Relaxed crystal structures

NaGe3SbTe5 (Cm), relaxed in r2SCAN+rVV10:
{"group": "Cm", "cell": {"a": 14.528, "b": 4.24, "c": 10.832, "beta": 120.84}, "sites": [["Na", "2a", 0, 0, 0], ["Sb", "2a", 0.8039, 0, 0.2154], ["Ge", "2a", 0.5967, 0, 0.4212], ["Ge", "2a", 0.3818, 0, 0.5996], ["Ge", "2a", 0.2039, 0, 0.8315], ["Te", "2a", 0.008, 0, 0.5026], ["Te", "2a", 0.7978, 0, 0.6861], ["Te", "2a", 0.6058, 0, 0.8919], ["Te", "2a", 0.3966, 0, 0.1025], ["Te", "2a", 0.203, 0, 0.309]]}

LiGe3AsTe5 (R3m), relaxed in r2SCAN+rVV10:
{"group": "R3m", "cell": {"a": 4.156, "c": 52.64}, "sites": [["Li", "3a", 0, 0, 0], ["Ge", "3a", 0, 0, 0.2009], ["Ge", "3a", 0, 0, 0.3986], ["Ge", "3a", 0, 0, 0.7995], ["As", "3a", 0, 0, 0.6028], ["Te", "3a", 0, 0, 0.1044], ["Te", "3a", 0, 0, 0.3019], ["Te", "3a", 0, 0, 0.5055], ["Te", "3a", 0, 0, 0.7034], ["Te", "3a", 0, 0, 0.9059]]}

LiGe3AsTe5 (Cm), relaxed in r2SCAN+rVV10:
{"group": "Cm", "cell": {"a": 14.003, "b": 4.152, "c": 10.548, "beta": 120.62}, "sites": [["Li", "2a", 0, 0, 0], ["As", "2a", 0.8102, 0, 0.2029], ["Ge", "2a", 0.6052, 0, 0.3974], ["Ge", "2a", 0.395, 0, 0.5945], ["Ge", "2a", 0.1995, 0, 0.814], ["Te", "2a", 0.0048, 0, 0.4713], ["Te", "2a", 0.8025, 0, 0.6759], ["Te", "2a", 0.5995, 0, 0.8829], ["Te", "2a", 0.3964, 0, 0.0779], ["Te", "2a", 0.2077, 0, 0.2743]]}
